Relaxed crystal structures

Ru4ZnSi3 (P-4m2), relaxed in r2SCAN:
{"group": "P-4m2", "cell": {"a": 4.126, "c": 5.883}, "sites": [["Ru", "2g", 0, 0.5, 0.2674], ["Ru", "2g", 0, 0.5, 0.7504], ["Zn", "1a", 0, 0, 0], ["Si", "1b", 0.5, 0.5, 0], ["Si", "1c", 0.5, 0.5, 0.5], ["Si", "1d", 0, 0, 0.5]]}

Ru4ZnSi3 (P4/nbm), no spin, relaxed in r2SCAN:
{"group": "P4/nbm", "origin": 2, "cell": {"a": 5.851, "c": 5.865}, "sites": [["Ru", "8m", 0.0116, 0.9884, 0.2583], ["Zn", "2a", 0.25, 0.25, 0], ["Si", "2b", 0.25, 0.25, 0.5], ["Si", "2c", 0.75, 0.25, 0], ["Si", "2d", 0.75, 0.25, 0.5]]}

Ru4ZnSi3 (P4/nbm), relaxed in r2SCAN:
{"group": "P4/nbm", "origin": 2, "cell": {"a": 5.851, "c": 5.865}, "sites": [["Ru", "8m", 0.0116, 0.9884, 0.2583], ["Zn", "2a", 0.25, 0.25, 0], ["Si", "2b", 0.25, 0.25, 0.5], ["Si", "2c", 0.75, 0.25, 0], ["Si", "2d", 0.75, 0.25, 0.5]]}

CoNiSiP (Pmc21), relaxed in r2SCAN:
{"group": "Pmc2_1", "cell": {"a": 3.272, "b": 5.585, "c": 5.056}, "sites": [["Co", "2a", 0, 0.9473, 0.005], ["Si", "2a", 0, 0.3272, 0.1817], ["Ni", "2b", 0.5, 0.4391, 0.4985], ["P", "2b", 0.5, 0.833, 0.3173]]}

CoNi4Zn2Si8 (I4/m), relaxed in r2SCAN:
{"group": "I4/m", "cell": {"a": 8.566, "c": 5.349}, "sites": [["Co", "2a", 0, 0, 0], ["Ni", "8h", 0.213, 0.3871, 0], ["Zn", "4d", 0, 0.5, 0.25], ["Si", "16i", 0.0907, 0.2011, 0.2468]]}

CoNi4Zn2Si8 (C2/m), no spin, relaxed in r2SCAN:
{"group": "C2/m", "cell": {"a": 12.642, "b": 3.795, "c": 9.466, "beta": 119.85}, "sites": [["Co", "2a", 0, 0, 0], ["Ni", "4i", 0.2108, 0, 0.8063], ["Ni", "4i", 0.3934, 0, 0.582], ["Zn", "4i", 0.0007, 0, 0.749], ["Si", "4i", 0.1948, 0, 0.0439], ["Si", "4i", 0.4078, 0, 0.8474], ["Si", "4i", 0.6027, 0, 0.6575], ["Si", "4i", 0.2029, 0, 0.5582]]}

CoNi4Zn2Si8 (I4/mmm), relaxed in PBEsol:
{"group": "I4/mmm", "cell": {"a": 3.8, "c": 27.171}, "sites": [["Co", "2a", 0, 0, 0], ["Ni", "4e", 0, 0, 0.4029], ["Ni", "4e", 0, 0, 0.1911], ["Zn", "4d", 0, 0.5, 0.25], ["Si", "8g", 0, 0.5, 0.0477], ["Si", "8g", 0, 0.5, 0.1468]]}

CoNi4Zn2Si8 (R-3m), relaxed in PBEsol:
{"group": "R-3m", "cell": {"a": 3.784, "c": 47.363}, "sites": [["Co", "3a", 0, 0, 0], ["Ni", "6c", 0, 0, 0.1984], ["Ni", "6c", 0, 0, 0.3977], ["Zn", "6c", 0, 0, 0.2491], ["Si", "6c", 0, 0, 0.0484], ["Si", "6c", 0, 0, 0.1499], ["Si", "6c", 0, 0, 0.3494], ["Si", "6c", 0, 0, 0.4488]]}

CoNi4Zn2Si8 (R-3m), relaxed in r2SCAN:
{"group": "R-3m", "cell": {"a": 3.787, "c": 47.46}, "sites": [["Co", "3a", 0, 0, 0], ["Ni", "6c", 0, 0, 0.1983], ["Ni", "6c", 0, 0, 0.3977], ["Zn", "6c", 0, 0, 0.249], ["Si", "6c", 0, 0, 0.0481], ["Si", "6c", 0, 0, 0.1498], ["Si", "6c", 0, 0, 0.3495], ["Si", "6c", 0, 0, 0.4491]]}

Co2Ni2ZnSi5 (P-3m1), relaxed in PBEsol:
{"group": "P-3m1", "cell": {"a": 3.876, "c": 9.216}, "sites": [["Zn", "1a", 0, 0, 0], ["Si", "1b", 0, 0, 0.5], ["Ni", "2d", "1/3", "2/3", 0.0846], ["Si", "2d", "1/3", "2/3", 0.3257], ["Co", "2d", "1/3", "2/3", 0.5769], ["Si", "2d", "1/3", "2/3", 0.8246]]}

CoNi2CuSi4 (R-3m), relaxed in PBEsol:
{"group": "R-3m", "cell": {"a": 3.83, "c": 23.056}, "sites": [["Cu", "3a", 0, 0, 0], ["Co", "3b", 0, 0, 0.5], ["Ni", "6c", 0, 0, 0.2982], ["Si", "6c", 0, 0, 0.1986], ["Si", "6c", 0, 0, 0.4016]]}

CoNi4Zn2Si8 (C2/m), relaxed in r2SCAN:
{"group": "C2/m", "cell": {"a": 12.642, "b": 3.802, "c": 9.354, "beta": 119.17}, "sites": [["Co", "2a", 0, 0, 0], ["Ni", "4i", 0.2064, 0, 0.809], ["Ni", "4i", 0.3941, 0, 0.6087], ["Zn", "4i", 0.5978, 0, 0.6469], ["Si", "4i", 0.1971, 0, 0.0491], ["Si", "4i", 0.4033, 0, 0.8573], ["Si", "4i", 0.0006, 0, 0.7527], ["Si", "4i", 0.1958, 0, 0.5475]]}

CoNi4Zn2Si8 (I-4m2), relaxed in r2SCAN:
{"group": "I-4m2", "cell": {"a": 3.819, "c": 26.925}, "sites": [["Co", "2a", 0, 0, 0], ["Ni", "4e", 0, 0, 0.4041], ["Ni", "4e", 0, 0, 0.2031], ["Zn", "4f", 0, 0.5, 0.1494], ["Si", "4f", 0, 0.5, 0.8509], ["Si", "4f", 0, 0.5, 0.0478], ["Si", "4f", 0, 0.5, 0.9517], ["Si", "2c", 0, 0.5, 0.25], ["Si", "2d", 0, 0.5, 0.75]]}
